Relaxed structures from a DFT study of interstitial Al in Bi3SbTe6 (R-3m)

They can include metastable forms and reference structures, such as a clean host or a free molecule. Learned potentials proposed many of the starting structures, and made any amorphous part.

A periodic cell (AlBi18Sb6Te36, charge +3), relaxed in DD-RSH-CAM:
61
Lattice="-4.3691 -2.5225 -10.4233 8.7383 5.045 -10.4233 0 -15.1351 0" pbc="T T T"
Te 4.352 -5.039 -20.811
Sb 4.355 -7.36 -19.049
Bi 4.362 -0.081 -18.916
Te 4.377 -10.087 -17.113
Te 2.267 -6.326 -17.103
Te 2.209 1.274 -17.129
Te 4.329 -2.491 -17.009
Al 4.382 2.531 -16.37
Te 0.004 -5.04 -14.284
Te -0.014 -12.659 -14.167
Te 2.229 -8.82 -14.195
Te 6.538 -8.808 -14.191
Te 4.379 -5.106 -14.222
Te 2.139 -1.249 -14.167
Te 6.581 -1.225 -14.193
Te 4.351 2.51 -13.798
Sb 4.44 -7.591 -12.582
Sb -0.048 -0.028 -12.571
Bi -2.219 -11.328 -12.514
Bi 0.016 -7.536 -12.52
Bi -2.109 -3.793 -12.477
Bi 2.188 -3.823 -12.514
Bi 6.59 -3.784 -12.52
Bi 2.021 -11.248 -12.333
Bi 4.375 -0.195 -12.333
Bi 6.693 3.865 -12.323
Te -2.17 -6.324 -10.451
Te -2.179 -13.842 -10.432
Te 4.356 -10.088 -10.425
Te -0.072 -10.047 -10.397
Te 2.18 -6.323 -10.388
Te 6.545 -6.281 -10.45
Te 4.37 -2.607 -10.397
Te -4.318 -2.492 -10.414
Te 0.026 -2.533 -10.433
Te 6.547 1.248 -10.426
Te 2.169 1.254 -10.357
Sb 0.172 -5.16 -8.626
Sb 4.168 2.407 -8.591
Bi -2.083 -16.335 -8.453
Bi 6.481 -8.793 -8.49
Bi -0.06 -12.597 -8.318
Bi 2.174 -8.875 -8.318
Bi -2.227 -8.774 -8.281
Bi 4.395 -5.106 -8.283
Bi 2.167 -1.32 -8.318
Bi 6.508 -1.248 -8.32
Te -2.29 -11.357 -6.679
Te 2.225 -11.427 -6.668
Te 0.024 -7.486 -6.679
Te 2.127 -3.873 -6.681
Te -2.18 -3.778 -6.69
Te 4.328 0.074 -6.669
Te 0.007 -15.128 -6.59
Te 4.377 -7.611 -6.587
Te 0.008 -10.09 -3.861
Te 2.227 -13.846 -3.796
Te 2.137 -6.267 -3.798
Te 0.007 -2.547 -3.768
Sb 0.015 -4.972 -2.159
Bi 0.03 -12.54 -2.052

A periodic cell (AlBi18Sb6Te36, charge +2, net moment 1 μB), relaxed in DD-RSH-CAM:
61
Lattice="-4.3691 -2.5225 -10.4233 8.7383 5.045 -10.4233 0 -15.1351 0" pbc="T T T"
Bi 4.437 -0.075 -18.838
Sb 4.324 -7.56 -18.745
Te 2.092 1.206 -17.216
Te 4.336 -10.021 -17.058
Te 2.228 -6.321 -17.061
Te 4.373 -2.548 -17.033
Te 4.402 2.541 -14.273
Te 2.255 -8.796 -14.225
Te 6.512 -8.766 -14.215
Te 0.022 -5.062 -14.238
Te 4.362 -5.089 -14.214
Te 6.617 -1.214 -14.225
Te -0.048 -12.763 -14.08
Te 2.03 -1.225 -14.082
Bi 2.26 -11.335 -12.483
Bi 0.047 -7.582 -12.507
Sb 4.387 -7.523 -12.528
Bi 6.565 -3.735 -12.508
Bi 4.421 0.057 -12.483
Bi 6.585 3.801 -12.517
Bi -2.239 -11.322 -12.422
Bi -2.153 -3.879 -12.435
Bi 2.183 -3.844 -12.422
Sb -0.038 -0.021 -12.159
Te 4.374 -10.065 -10.49
Te 6.577 1.252 -10.49
Te -2.207 -13.863 -10.359
Te 0.014 -10.114 -10.425
Te -2.17 -6.33 -10.424
Te 2.185 -6.305 -10.425
Te 6.54 -6.281 -10.425
Te -0.003 -2.547 -10.359
Te 4.356 -2.498 -10.424
Te 2.185 1.262 -10.425
Sb 4.408 2.544 -8.691
Bi -0.051 -12.669 -8.367
Bi 2.188 -8.767 -8.427
Bi 6.523 -8.733 -8.414
Bi 2.111 -1.277 -8.366
Bi 6.609 -1.289 -8.427
Bi -2.195 -8.876 -8.342
Sb -0.017 -5.088 -8.321
Bi 4.323 -5.029 -8.342
Bi -2.215 -1.278 -8.332
Te 2.34 -11.387 -6.768
Te 4.419 0.152 -6.768
Te -2.246 -11.397 -6.625
Te 0.008 -7.522 -6.636
Te 4.349 -7.548 -6.612
Te -2.141 -3.846 -6.633
Te 2.115 -3.815 -6.624
Te -0.032 -0.017 -6.576
Al 4.37 -12.61 -5.214
Te -0.002 -10.064 -3.816
Te 2.143 -6.29 -3.788
Te 0.034 -2.591 -3.791
Te 2.279 1.317 -3.633
Sb 0.047 -5.051 -2.104
Bi -0.066 -12.537 -2.011
Te 0 -7.567 -0.001
Te 0.001 0 -0.001

A periodic cell (AlBi18Sb6Te36, charge +1), relaxed in DD-RSH-CAM:
61
Lattice="-4.3691 -2.5225 -10.4233 8.7383 5.045 -10.4233 0 -15.1351 0" pbc="T T T"
Te 4.378 -5.12 -20.813
Al 4.38 -7.579 -19.786
Bi 4.353 -0.045 -18.833
Sb 4.367 -7.558 -17.094
Te 4.367 -2.539 -17.073
Te 2.112 1.163 -17.139
Te 1.8 -6.119 -16.961
Te 4.347 -10.502 -16.942
Te 0.02 -12.666 -14.229
Te 2.216 -8.817 -14.201
Te 6.484 -8.824 -14.216
Te 4.338 -5.12 -14.217
Te -0.076 -5.009 -14.203
Te 2.134 -1.252 -14.206
Te 6.591 -1.251 -14.249
Te 4.383 2.431 -14.209
Sb 4.311 -7.604 -12.572
Sb 0.058 -0.025 -12.606
Bi 2.235 -11.4 -12.47
Bi -2.125 -11.333 -12.503
Bi -0.017 -7.516 -12.469
Bi 2.154 -3.801 -12.461
Bi 6.561 -3.785 -12.548
Bi 6.541 3.758 -12.467
Bi -2.173 -3.77 -12.439
Bi 4.403 -0.008 -12.449
Te 4.358 -10.098 -10.467
Te -2.213 -6.304 -10.489
Te 2.169 -6.33 -10.468
Te 0 -2.513 -10.477
Te 2.19 1.225 -10.491
Te 6.572 1.249 -10.481
Te -2.231 -13.852 -10.381
Te 0.044 -10.08 -10.434
Te 8.694 -10.082 -10.438
Te 6.62 -6.281 -10.397
Te 4.362 -2.577 -10.448
Sb -0.018 -5.05 -8.466
Sb 4.365 2.498 -8.467
Bi 0.074 -12.612 -8.401
Bi 6.509 -8.895 -8.38
Bi -2.138 -8.788 -8.402
Bi 2.204 -8.829 -8.397
Bi 4.292 -5.067 -8.399
Bi -2.187 -1.336 -8.384
Bi 2.144 -1.265 -8.412
Bi 6.5 -1.235 -8.405
Te 2.307 -11.402 -6.713
Te 0.023 -7.453 -6.716
Te -2.123 -3.872 -6.707
Te 2.073 -3.819 -6.723
Te 4.342 0.083 -6.719
Te -1.782 -11.133 -6.556
Te 4.368 -7.572 -6.606
Te -0.003 -0.01 -6.639
Te 0.08 -10.061 -3.801
Te 2.154 -6.281 -3.805
Te -0.008 -2.591 -3.788
Te 2.227 1.27 -3.821
Sb 0.009 -5.002 -2.18
Bi 0.019 -12.622 -2.125
